Relaxed point defects in CaGa2S4 (P21/c)

Each is one defect in a periodic cell, named by the atoms that it adds and removes. Nearby atoms may have rearranged, and its site needn't be the most stable one. Unless it was free, the lattice is the bulk crystal's, which may come from another functional.

Fe in place of one Ga atom (Ca24FeGa47S96, charge -3, atomic moments summing to 3.4 μB), loosely relaxed in r2SCAN:
168
Lattice="-9.5425 0 6.4709 2.6984 0 12.9469 0 27.1354 0" pbc="T T T"
S -0.037 17.089 0.435
Ca 0.126 5.269 0.649
S -0.111 24.473 0.556
Ga -0.409 1.737 1.515
S -2.262 6.861 1.648
S -2.169 0.38 1.693
Ga -0.74 15.329 1.698
Ga -2.987 23.027 2.384
Ca -1.211 18.885 2.583
S -1.022 10.93 2.684
S -1.116 3.513 2.775
Ca -3.644 1.922 3.603
Ga -3.211 14.999 3.575
S -1.188 23.59 3.691
S -1.249 16.212 3.761
Ga -5.415 20.723 3.771
Ca -1.011 8.308 3.883
S -4.587 22.831 4.033
Ga 0.668 4.078 4.094
S -5.009 16.229 4.078
S -3.512 19.542 4.417
S -3.923 26.35 4.644
Ga -1.55 11.834 4.741
S -0.13 26.736 4.754
S -3.403 6.709 4.885
S -3.308 13.189 4.923
S 0.009 20.306 4.921
Ga -1.884 25.363 4.945
S -6.762 12.799 5.053
S 0.497 12.795 5.056
S -7.182 5.985 5.228
S 0.08 5.984 5.228
S -5.681 2.659 5.577
Ga -4.155 17.666 5.618
S -6.123 9.285 5.677
S 1.138 9.29 5.676
S -2.159 2.636 5.928
Ca -2.486 21.836 5.882
Ga -5.323 7.184 5.998
S -2.255 10.056 6.002
Ga -7.475 1.405 6.12
Ga -0.212 1.39 6.119
Ca 0.203 15.528 6.109
Ca -6.989 15.571 6.13
Ca -4.784 11.648 6.831
Ga -4.351 25.727 6.829
S -2.302 17.09 6.89
Fe -6.514 19.954 6.963
Ga 0.785 19.951 7.002
S -2.391 24.507 7.022
Ca -2.149 5.267 7.12
Ga -7.732 9.49 7.326
Ga -0.472 9.495 7.322
S -5.707 17.824 7.251
S -6.141 24.5 7.378
S 1.121 24.47 7.397
S -4.628 21.164 7.683
S -5.053 14.328 7.889
Ga -2.681 1.749 7.995
S -8.537 13.948 7.969
S -1.278 13.962 7.995
S -4.544 6.857 8.121
S -8.455 20.376 8.127
S -1.104 20.433 8.126
S -4.448 0.404 8.168
Ga -3.028 15.351 8.169
S -7.905 0.773 8.297
S -0.641 0.771 8.301
S -8.322 7.585 8.463
S -1.06 7.589 8.46
S -6.82 10.91 8.813
S 0.438 10.916 8.809
Ga -5.184 23.014 8.809
S -7.266 4.281 8.915
S 0.001 4.284 8.917
Ca -3.701 18.847 8.966
Ga -6.465 6.384 9.234
Ga 0.797 6.39 9.234
S -3.304 10.923 9.155
S -3.39 3.524 9.253
Ga -8.612 12.173 9.347
Ga -1.357 12.169 9.349
Ca -8.159 25.16 9.348
Ca -0.921 25.168 9.371
Ca -5.927 1.923 10.078
Ca 1.332 1.916 10.084
Ga -5.488 14.995 10.054
Ga 1.77 14.984 10.061
S -3.542 16.225 10.242
Ga -7.673 20.77 10.157
Ga -0.362 20.759 10.235
S -3.419 23.634 10.186
Ca -3.293 8.306 10.354
S -6.805 22.843 10.484
S 0.458 22.838 10.55
Ga -1.606 4.092 10.567
S -7.288 16.229 10.618
S -0.036 16.218 10.599
S 1.468 19.54 10.945
S -5.813 19.57 10.952
S -6.2 26.345 11.124
S 1.064 26.33 11.125
Ga -3.838 11.826 11.211
S -2.414 26.774 11.227
S -2.267 20.25 11.32
S -5.685 6.71 11.357
S 1.577 6.712 11.359
S -5.596 13.182 11.396
S 1.661 13.167 11.39
Ga -4.149 25.384 11.438
S -1.792 12.79 11.529
S -2.201 5.992 11.704
S -7.965 2.651 12.048
S -0.698 2.669 12.057
S -1.143 9.291 12.149
Ga 0.865 17.645 12.088
Ga -6.381 17.671 12.093
Ca -4.673 21.874 12.265
S -4.447 2.652 12.401
Ga -7.605 7.188 12.47
Ga -0.342 7.192 12.472
S -4.537 10.052 12.479
Ga -2.494 1.417 12.597
Ca -2.072 15.52 12.575
Ca -7.067 11.657 13.311
Ca 0.192 11.652 13.31
Ga -6.633 25.717 13.303
Ga 0.633 25.696 13.305
S -4.583 17.097 13.399
Ga -1.512 19.953 13.442
S -4.677 24.498 13.501
Ca -4.436 5.274 13.596
S -0.725 17.856 13.75
Ga -2.753 9.495 13.797
S -7.968 17.854 13.765
S -1.179 24.477 13.847
S 0.323 21.162 14.145
S -6.909 21.156 14.182
S -7.351 14.368 14.345
S -0.087 14.357 14.339
S -3.574 13.934 14.434
Ga -4.973 1.751 14.461
S -3.399 20.477 14.531
S -6.735 0.396 14.638
S -6.824 6.864 14.593
Ga -5.301 15.331 14.663
S -2.928 0.783 14.773
S -3.341 7.591 14.937
S -1.841 10.914 15.286
S -2.285 4.285 15.389
Ga -7.507 23.037 15.351
S -5.587 10.924 15.632
Ca -5.776 18.859 15.561
S -5.68 3.522 15.725
Ga -1.485 6.389 15.708
Ga -3.637 12.167 15.826
Ca -3.2 25.18 15.834
S -5.816 16.196 16.73
S -5.707 23.607 16.652
Ca -5.575 8.306 16.831
Ga -3.893 4.084 17.038
Ga -6.106 11.83 17.693
S -4.705 26.764 17.689
S -4.595 20.169 17.75
Ga -6.429 25.363 17.922
Ca -6.788 21.761 18.825
S -6.728 2.643 18.875
S -6.815 10.054 18.954

Fe in place of one Ga atom (Ca24FeGa47S96, atomic moments summing to 4.4 μB), relaxed in r2SCAN:
168
Lattice="-9.5425 0 6.4709 2.6984 0 12.9469 0 27.1354 0" pbc="T T T"
S -0.026 17.098 0.456
Ca 0.115 5.246 0.635
S -0.115 24.479 0.553
Ga -0.403 1.763 1.512
S -2.314 6.877 1.594
S -2.12 0.36 1.747
Ga -0.735 15.322 1.72
Ga -2.955 23.061 2.382
Ca -1.255 18.81 2.585
S -1.028 10.924 2.684
S -1.119 3.554 2.752
Ca -3.635 1.921 3.603
Ga -3.214 14.976 3.587
S -1.16 23.593 3.698
S -1.259 16.208 3.784
Ga -5.333 20.766 3.753
Ca -1.027 8.321 3.886
S -4.553 22.856 4.047
Ga 0.675 4.068 4.077
S -5.01 16.226 4.129
S -3.498 19.553 4.472
S -3.909 26.332 4.639
Ga -1.555 11.81 4.747
S -3.451 6.708 4.832
S -0.12 26.758 4.796
S -3.303 13.179 4.94
S 0.03 20.267 4.874
Ga -1.865 25.371 4.963
S -6.77 12.775 5.061
S 0.491 12.773 5.063
S -7.183 5.99 5.229
S 0.082 5.974 5.236
S -5.673 2.662 5.574
Ga -4.098 17.642 5.614
S -6.13 9.292 5.664
S 1.129 9.284 5.661
Ca -2.396 21.89 5.828
S -2.159 2.657 5.917
Ga -5.349 7.2 5.953
S -2.26 10.035 6.013
Ga -7.465 1.407 6.12
Fe -0.221 1.417 6.136
Ca -7.045 15.488 6.102
Ca 0.217 15.487 6.103
Ca -4.786 11.65 6.84
Ga -4.347 25.722 6.822
S -2.306 17.099 6.93
Ga -6.473 19.938 6.99
Ga 0.787 19.937 6.99
S -2.396 24.484 7.028
Ca -2.165 5.242 7.122
Ga -7.728 9.493 7.329
Ga -0.468 9.488 7.327
S -5.694 17.845 7.281
S -6.148 24.482 7.368
S 1.11 24.483 7.371
S -4.643 21.154 7.713
S -5.061 14.363 7.879
Ga -2.656 1.74 7.983
S -8.529 13.953 7.999
S -1.267 13.953 8.001
S -4.595 6.863 8.067
S -8.371 20.427 8.11
S -1.109 20.429 8.112
S -4.424 0.395 8.16
Ga -3.014 15.323 8.194
S -7.897 0.802 8.305
S -0.633 0.775 8.328
S -8.326 7.58 8.469
S -1.064 7.58 8.473
S -6.818 10.91 8.814
S 0.442 10.906 8.813
S -7.264 4.275 8.883
S 0.004 4.277 8.903
Ga -5.244 23.068 8.856
Ca -3.537 18.813 9.059
S -3.373 3.525 9.241
Ga -6.491 6.366 9.187
Ga 0.773 6.371 9.191
S -3.309 10.924 9.155
Ca -8.194 25.222 9.342
Ga -8.616 12.157 9.355
Ga -1.354 12.157 9.356
Ca -0.925 25.215 9.354
Ca -5.898 1.928 10.065
Ca 1.341 1.915 10.078
Ga -5.496 14.978 10.059
Ga 1.765 14.977 10.06
Ga -7.617 20.767 10.225
Ga -0.353 20.766 10.227
S -3.452 23.599 10.175
S -3.541 16.21 10.257
Ca -3.313 8.322 10.355
S -6.84 22.858 10.521
S 0.428 22.855 10.521
Ga -1.591 4.072 10.568
S -7.292 16.228 10.601
S -0.032 16.227 10.601
S -5.78 19.555 10.944
S 1.482 19.552 10.945
S -6.204 26.346 11.119
S 1.071 26.341 11.128
Ga -3.838 11.813 11.216
S -2.41 26.741 11.246
S -5.733 6.703 11.302
S 1.526 6.714 11.305
S -2.249 20.269 11.347
S -5.585 13.181 11.412
S 1.676 13.18 11.413
Ga -4.161 25.378 11.438
S -1.792 12.773 11.535
S -2.204 5.984 11.705
S -7.963 2.634 12.018
S -0.687 2.654 12.059
S -1.156 9.293 12.131
Ga -6.379 17.644 12.086
Ga 0.881 17.642 12.087
Ca -4.681 21.892 12.298
S -4.441 2.641 12.398
Ga -7.63 7.193 12.425
Ga -0.373 7.202 12.426
S -4.544 10.037 12.483
Ga -2.488 1.407 12.592
Ca -2.065 15.487 12.574
Ca -7.068 11.646 13.311
Ca 0.194 11.648 13.314
Ga -6.636 25.733 13.301
Ga 0.634 25.723 13.303
S -4.588 17.1 13.401
Ga -1.494 19.937 13.463
S -4.686 24.488 13.497
Ca -4.447 5.244 13.594
Ga -2.751 9.498 13.799
S -7.976 17.845 13.753
S -0.716 17.844 13.754
S -1.166 24.476 13.841
S 0.34 21.148 14.184
S -6.924 21.151 14.184
S -7.343 14.361 14.351
S -0.082 14.361 14.353
Ga -4.958 1.757 14.468
S -6.873 6.868 14.541
S -3.549 13.956 14.472
S -3.39 20.43 14.584
S -6.694 0.378 14.675
Ga -5.297 15.324 14.664
S -2.911 0.796 14.775
S -3.345 7.586 14.942
S -1.839 10.912 15.286
Ga -7.519 23.067 15.325
S -2.285 4.282 15.369
Ca -5.816 18.811 15.53
S -5.59 10.928 15.629
S -5.674 3.538 15.72
Ga -1.51 6.375 15.663
Ga -3.636 12.16 15.828
Ca -3.202 25.218 15.809
S -5.727 23.602 16.643
S -5.822 16.209 16.729
Ca -5.588 8.328 16.829
Ga -3.882 4.078 17.034
Ga -6.117 11.814 17.692
S -4.67 26.736 17.728
S -4.53 20.267 17.82
Ga -6.426 25.378 17.916
Ca -6.954 21.888 18.767
S -6.723 2.635 18.862
S -6.82 10.038 18.959

Fe in place of one Ga atom (Ca24FeGa47S96, charge -2, atomic moments summing to 3.1 μB), loosely relaxed in r2SCAN:
168
Lattice="-9.5425 0 6.4709 2.6984 0 12.9469 0 27.1354 0" pbc="T T T"
S -0.039 17.096 0.446
Ca 0.116 5.221 0.641
S -0.114 24.472 0.573
Ga -0.402 1.759 1.507
S -2.317 6.886 1.598
S -2.15 0.391 1.708
Ga -0.746 15.326 1.711
Ga -2.961 23.043 2.397
Ca -1.269 18.839 2.587
S -1.028 10.923 2.689
S -1.085 3.556 2.754
Ga -3.216 14.979 3.588
Ca -3.556 1.92 3.696
Ga -5.363 20.764 3.73
S -1.168 23.518 3.701
S -1.264 16.21 3.777
Ca -1.022 8.298 3.883
S -4.583 22.85 4.043
Ga 0.731 4.036 4.097
S -5.014 16.224 4.13
S -3.509 19.555 4.466
S -3.879 26.319 4.64
S -3.452 6.739 4.827
Ga -1.55 11.81 4.754
S -0.067 26.704 4.776
S -3.302 13.178 4.941
S 0.013 20.245 4.859
Ga -1.803 25.365 4.949
S -6.77 12.781 5.059
S 0.494 12.78 5.062
S -7.178 5.994 5.214
S 0.075 5.985 5.212
S -5.679 2.667 5.584
Ga -4.108 17.661 5.608
S -6.143 9.301 5.655
S 1.13 9.281 5.669
Ca -2.412 21.899 5.824
S -2.132 2.704 5.944
Ga -5.352 7.205 5.949
S -2.258 10.04 6.019
Ga -7.468 1.407 6.121
Fe -0.141 1.402 6.119
Ca -7.049 15.507 6.105
Ca 0.214 15.505 6.106
Ca -4.789 11.639 6.836
Ga -4.322 25.736 6.825
S -2.316 17.095 6.92
Ga 0.775 19.949 6.983
Ga -6.491 19.957 6.979
S -2.385 24.473 7.023
Ca -2.182 5.196 7.106
Ga -7.735 9.486 7.326
Ga -0.468 9.471 7.332
S -5.703 17.852 7.272
S -6.133 24.492 7.378
S 1.119 24.48 7.37
S -4.651 21.155 7.721
S -5.071 14.354 7.879
Ga -2.633 1.776 7.963
S -8.536 13.956 7.996
S -1.274 13.954 7.997
S -4.593 6.901 8.065
S -8.404 20.425 8.092
S -1.141 20.421 8.089
S -4.402 0.396 8.18
Ga -3.026 15.326 8.183
S -7.898 0.809 8.3
S -0.646 0.798 8.351
S -8.336 7.591 8.462
S -1.076 7.579 8.473
S -7.261 4.297 8.82
S -6.822 10.912 8.81
S 0.439 10.906 8.812
S -0.012 4.285 8.903
Ga -5.232 23.084 8.863
Ca -3.547 18.841 9.058
Ga -6.489 6.363 9.175
Ga 0.767 6.364 9.196
S -3.31 10.923 9.159
S -3.408 3.557 9.271
Ca -0.923 25.307 9.31
Ga -8.619 12.159 9.352
Ga -1.357 12.157 9.352
Ca -8.197 25.232 9.373
Ca 1.292 1.895 10.038
Ca -5.909 1.956 10.076
Ga -5.498 14.981 10.059
Ga 1.763 14.98 10.06
S -3.544 16.211 10.249
Ga -7.634 20.771 10.21
Ga -0.378 20.783 10.206
S -3.443 23.599 10.185
Ca -3.314 8.298 10.35
S -6.839 22.854 10.523
S 0.411 22.866 10.516
Ga -1.615 4.059 10.566
S -7.295 16.226 10.6
S -0.036 16.223 10.598
S -5.785 19.552 10.941
S 1.468 19.555 10.939
S 1.089 26.333 11.138
S -6.166 26.353 11.133
Ga -3.835 11.813 11.219
S -5.732 6.711 11.296
S 1.532 6.726 11.309
S -2.28 20.258 11.322
S -2.359 26.702 11.332
S -5.583 13.183 11.416
S 1.675 13.183 11.417
S -1.789 12.777 11.534
Ga -4.138 25.371 11.467
S -2.203 5.991 11.71
S -7.842 2.684 11.994
S -0.676 2.68 12.069
S -1.158 9.297 12.133
Ga -6.387 17.659 12.083
Ga 0.867 17.66 12.08
Ca -4.687 21.893 12.295
Ca 2.563 21.889 12.297
S -4.407 2.612 12.41
Ga -7.643 7.168 12.414
Ga -0.374 7.198 12.428
S -4.544 10.04 12.483
Ga -2.449 1.403 12.63
Ca -2.069 15.5 12.575
Ca -7.072 11.634 13.305
Ca 0.191 11.638 13.313
Ga -6.635 25.739 13.296
Ga 0.638 25.722 13.311
S -4.597 17.09 13.394
Ga -1.522 19.937 13.442
S -4.684 24.466 13.516
Ca -4.46 5.212 13.58
S -7.98 17.845 13.749
S -0.73 17.837 13.743
Ga -2.755 9.478 13.798
S -1.156 24.465 13.854
S 0.318 21.132 14.177
S -6.932 21.153 14.196
S -7.352 14.351 14.352
S -0.092 14.352 14.355
Ga -4.942 1.742 14.472
S -6.881 6.871 14.539
S -3.554 13.953 14.472
S -3.43 20.411 14.56
S -6.638 0.328 14.742
Ga -5.307 15.322 14.658
S -2.878 0.831 14.825
S -3.36 7.578 14.934
S -1.845 10.902 15.285
Ga -7.519 23.081 15.337
S -2.275 4.279 15.373
Ca -5.832 18.838 15.534
S -5.593 10.925 15.63
S -5.669 3.542 15.707
Ga -1.514 6.368 15.666
Ga -3.639 12.157 15.826
Ca -3.188 25.242 15.811
S -5.826 16.209 16.723
S -5.727 23.588 16.662
Ca -5.596 8.305 16.818
Ga -3.88 4.061 17.028
Ga -6.118 11.816 17.692
S -4.562 20.252 17.802
S -4.637 26.703 17.775
Ga -6.416 25.37 17.934
S -6.73 2.625 18.84
S -6.827 10.046 18.957

Ni in place of one Ga atom (Ca24Ga47NiS96, charge -1, atomic moments summing to 1.7 μB), loosely relaxed in r2SCAN:
168
Lattice="-9.5425 0 6.4709 2.6984 0 12.9469 0 27.1354 0" pbc="T T T"
S -0.034 17.086 0.43
S -0.119 24.465 0.574
Ca 0.117 5.24 0.661
Ga -0.413 1.743 1.529
S -2.309 6.863 1.601
S -2.175 0.391 1.7
Ga -0.737 15.325 1.701
Ga -2.993 23.026 2.407
Ca -1.204 18.847 2.563
S -1.011 10.924 2.676
S -1.117 3.53 2.788
Ca -3.642 1.899 3.628
Ga -3.208 15.001 3.582
S -1.196 23.589 3.716
S -1.246 16.213 3.764
Ga -5.401 20.717 3.773
Ca -1.017 8.339 3.885
Ga 0.672 4.067 4.104
S -5.008 16.229 4.106
S -4.598 22.824 4.061
S -3.505 19.55 4.431
Ga -1.543 11.831 4.731
S -3.927 26.336 4.658
S -3.447 6.704 4.838
S -0.143 26.749 4.761
S -3.307 13.176 4.91
S 0.043 20.278 4.852
Ga -1.883 25.365 4.975
S -6.765 12.806 5.052
S 0.5 12.79 5.052
S -7.18 5.991 5.242
S 0.08 5.99 5.238
S -5.679 2.657 5.592
Ga -4.14 17.675 5.616
S -6.115 9.297 5.663
S 1.144 9.295 5.662
S -2.161 2.644 5.94
Ca -2.456 21.856 5.871
Ga -5.344 7.204 5.957
S -2.247 10.045 5.998
Ga -7.472 1.399 6.14
Ga -0.211 1.393 6.136
Ca 0.21 15.524 6.102
Ca -7.016 15.602 6.127
Ca -4.779 11.685 6.837
Ga -4.354 25.727 6.843
S -2.313 17.097 6.903
Ni -6.403 20.079 6.895
Ga 0.799 19.955 6.961
S -2.401 24.503 7.045
Ca -2.16 5.24 7.134
S -5.716 17.951 7.223
Ga -7.718 9.507 7.325
Ga -0.462 9.508 7.321
S -6.141 24.485 7.391
S 1.112 24.479 7.403
S -4.577 21.172 7.765
S -8.543 13.939 7.949
S -5.07 14.38 7.867
Ga -2.689 1.756 8.006
S -1.285 13.944 7.968
S -8.323 20.32 8.045
S -4.591 6.862 8.073
S -1.091 20.431 8.094
S -4.456 0.413 8.173
Ga -3.02 15.34 8.172
S -7.914 0.778 8.316
S -0.652 0.78 8.316
S -8.317 7.587 8.468
S -1.056 7.588 8.468
S -6.807 10.917 8.811
S 0.451 10.916 8.807
S -7.268 4.274 8.91
S -0.003 4.277 8.915
Ga -5.203 23.043 8.856
Ca -3.631 18.821 9.011
S -3.295 10.919 9.144
Ga -6.489 6.368 9.194
Ga 0.773 6.371 9.195
S -3.392 3.541 9.267
Ga -8.603 12.178 9.344
Ga -1.346 12.172 9.347
Ca -8.175 25.165 9.366
Ca -0.926 25.175 9.384
Ca -5.926 1.901 10.103
Ca 1.332 1.893 10.111
Ga -5.485 14.988 10.052
Ga 1.774 14.98 10.057
Ga -7.617 20.727 10.128
S -3.534 16.209 10.245
Ga -0.361 20.749 10.216
S -3.434 23.631 10.207
Ca -3.298 8.337 10.358
S -6.831 22.824 10.492
S 0.443 22.831 10.54
Ga -1.602 4.08 10.582
S -7.287 16.22 10.599
S -0.035 16.209 10.591
S -5.779 19.549 10.944
S 1.47 19.535 10.927
S -6.211 26.335 11.137
S 1.056 26.319 11.147
Ga -3.829 11.818 11.202
S -2.424 26.778 11.241
S -5.73 6.703 11.309
S 1.532 6.705 11.311
S -2.256 20.259 11.333
S -5.595 13.162 11.374
S 1.66 13.153 11.375
S -1.789 12.781 11.526
Ga -4.157 25.388 11.463
S -2.203 5.997 11.716
S -7.962 2.655 12.064
S -0.696 2.67 12.075
S -1.137 9.298 12.138
Ga -6.374 17.65 12.077
Ga 0.869 17.639 12.072
Ca -4.685 21.875 12.284
S -4.445 2.654 12.414
Ga -7.627 7.203 12.429
Ga -0.364 7.206 12.432
S -4.528 10.037 12.476
Ga -2.49 1.412 12.621
Ca -2.066 15.514 12.576
Ca -7.053 11.676 13.317
Ca 0.205 11.675 13.318
Ga -6.64 25.723 13.321
Ga 0.626 25.694 13.329
S -4.58 17.094 13.39
Ga -1.496 19.944 13.452
S -4.689 24.497 13.52
Ca -4.447 5.247 13.61
S -0.71 17.85 13.747
S -7.969 17.858 13.738
Ga -2.741 9.509 13.8
S -1.184 24.472 13.871
S -6.909 21.159 14.172
S 0.336 21.158 14.172
S -7.35 14.374 14.338
S -0.089 14.369 14.344
S -3.573 13.928 14.424
Ga -4.975 1.76 14.477
S -6.871 6.867 14.546
S -6.738 0.411 14.647
S -3.393 20.447 14.555
Ga -5.297 15.327 14.654
S -2.937 0.789 14.794
S -3.336 7.589 14.945
S -1.828 10.915 15.288
Ga -7.515 23.04 15.346
S -2.287 4.276 15.387
Ca -5.802 18.829 15.531
S -5.574 10.919 15.629
S -5.682 3.542 15.739
Ga -1.509 6.369 15.67
Ga -3.625 12.174 15.83
Ca -3.212 25.18 15.85
S -5.815 16.196 16.72
S -5.722 23.593 16.668
Ca -5.579 8.338 16.836
Ga -3.888 4.072 17.052
Ga -6.1 11.829 17.688
S -4.709 26.758 17.711
S -4.592 20.139 17.78
Ga -6.436 25.359 17.939
Ca -6.876 21.794 18.802
S -6.726 2.643 18.887
S -6.805 10.042 18.952

Ni in place of one Ga atom (Ca24Ga47NiS96, charge +1, atomic moments summing to 1.6 μB), relaxed in r2SCAN:
168
Lattice="-9.5425 0 6.4709 2.6984 0 12.9469 0 27.1354 0" pbc="T T T"
S -0.022 17.106 0.455
S -0.062 24.468 0.532
Ca 0.13 5.323 0.641
Ni -0.379 1.78 1.462
S -2.315 6.85 1.601
Ga -0.73 15.326 1.72
S -1.902 0.346 1.849
Ga -2.95 23.056 2.387
Ca -1.255 18.805 2.578
S -1.106 3.494 2.657
S -1.023 10.926 2.681
Ca -3.638 1.935 3.594
Ga -3.211 14.978 3.584
Ga -5.329 20.761 3.747
S -1.161 23.604 3.708
S -1.258 16.215 3.783
Ca -1.037 8.349 3.883
S -4.552 22.863 4.038
Ga 0.664 4.064 4.054
S -5.009 16.229 4.121
S -3.499 19.555 4.468
S -3.907 26.351 4.643
Ga -1.556 11.816 4.743
S -3.457 6.695 4.834
S -0.111 26.718 4.802
S -3.305 13.18 4.937
S 0.03 20.272 4.871
Ga -1.873 25.365 4.99
S -6.77 12.768 5.063
S 0.494 12.763 5.066
S -7.18 6 5.248
S 0.046 5.964 5.196
S -5.64 2.684 5.616
Ga -4.093 17.632 5.611
S -6.128 9.299 5.66
S 1.125 9.261 5.663
Ca -2.397 21.865 5.831
S -2.168 2.647 5.906
Ga -5.34 7.222 5.962
S -2.262 10.032 6.008
Ga -7.417 1.403 6.08
Ga -0.224 1.404 6.122
Ca -7.042 15.484 6.096
Ca 0.219 15.482 6.098
Ca -4.78 11.666 6.847
Ga -4.361 25.722 6.824
S -2.302 17.103 6.93
Ga -6.476 19.931 6.984
Ga 0.787 19.931 6.985
S -2.416 24.492 7.043
Ca -2.174 5.258 7.12
Ga -7.726 9.518 7.326
Ga -0.473 9.495 7.326
S -5.691 17.847 7.278
S -6.162 24.487 7.364
S 1.106 24.489 7.369
S -4.638 21.151 7.696
S -5.058 14.37 7.876
Ga -2.722 1.768 7.979
S -8.526 13.956 7.996
S -1.263 13.951 7.998
S -4.504 0.416 8.148
S -4.589 6.855 8.072
S -8.369 20.441 8.105
S -1.104 20.444 8.109
S -8.021 0.764 8.21
Ga -3.009 15.321 8.195
S -0.681 0.79 8.299
S -8.314 7.595 8.478
S -1.065 7.569 8.464
S -6.813 10.913 8.821
S 0.444 10.897 8.816
Ga -5.246 23.047 8.838
S -7.269 4.268 8.88
S -0.019 4.264 8.908
Ca -3.532 18.799 9.057
Ga -6.49 6.369 9.186
Ga 0.761 6.362 9.191
S -3.303 10.919 9.155
S -3.408 3.527 9.27
Ga -8.612 12.164 9.355
Ga -1.35 12.158 9.356
Ca -8.202 25.142 9.378
Ca -0.918 25.197 9.36
Ca -5.915 1.949 10.117
Ca 1.305 1.922 10.085
Ga -5.493 14.976 10.057
Ga 1.767 14.974 10.058
Ga -7.612 20.749 10.224
Ga -0.35 20.765 10.225
S -3.459 23.617 10.158
S -3.539 16.211 10.257
Ca -3.311 8.339 10.359
S -6.83 22.848 10.515
S 0.438 22.862 10.517
Ga -1.607 4.08 10.578
S -7.291 16.227 10.594
S -0.031 16.225 10.597
S -5.779 19.549 10.945
S 1.478 19.55 10.939
S -6.229 26.361 11.1
Ga -3.838 11.816 11.212
S 1.069 26.378 11.161
S -2.457 26.799 11.17
S -5.742 6.676 11.304
S 1.521 6.694 11.305
S -2.252 20.289 11.342
S -5.587 13.179 11.412
S 1.671 13.176 11.41
Ga -4.174 25.394 11.404
S -1.788 12.765 11.536
S -2.211 5.98 11.718
S -7.979 2.65 12.021
S -0.698 2.652 12.071
S -1.15 9.285 12.139
Ga -6.373 17.628 12.086
Ga 0.885 17.631 12.085
Ca -4.681 21.879 12.292
Ga -7.647 7.169 12.413
Ga -0.373 7.2 12.432
S -4.462 2.659 12.453
S -4.544 10.031 12.477
Ga -2.513 1.414 12.579
Ca -2.063 15.483 12.571
Ca -7.066 11.652 13.315
Ca 0.196 11.662 13.32
Ga -6.642 25.733 13.291
Ga 0.717 25.709 13.325
S -4.582 17.099 13.404
Ga -1.498 19.939 13.455
S -4.674 24.523 13.474
Ca -4.45 5.282 13.599
Ga -2.754 9.514 13.798
S -7.972 17.847 13.751
S -0.713 17.856 13.75
S -1.124 24.569 13.893
S -6.916 21.151 14.171
S 0.335 21.176 14.16
S -7.341 14.364 14.348
S -0.079 14.371 14.35
Ga -4.952 1.73 14.511
S -6.885 6.814 14.529
S -3.544 13.952 14.471
S -6.733 0.396 14.65
S -3.389 20.447 14.578
Ga -5.293 15.318 14.667
S -2.882 0.768 14.764
S -3.346 7.59 14.944
S -1.836 10.906 15.294
Ga -7.523 23.05 15.307
S -2.3 4.28 15.38
Ca -5.812 18.795 15.525
S -5.586 10.922 15.627
Ga -1.52 6.385 15.667
S -5.674 3.466 15.836
Ga -3.632 12.162 15.831
Ca -3.199 25.192 15.821
S -5.723 23.616 16.614
S -5.822 16.208 16.729
Ca -5.595 8.346 16.826
Ga -3.855 4.105 17.074
Ga -6.12 11.816 17.687
S -4.7 26.779 17.652
S -4.529 20.277 17.814
Ga -6.428 25.378 17.881
Ca -6.946 21.853 18.748
S -6.678 2.667 18.959
S -6.821 10.031 18.954
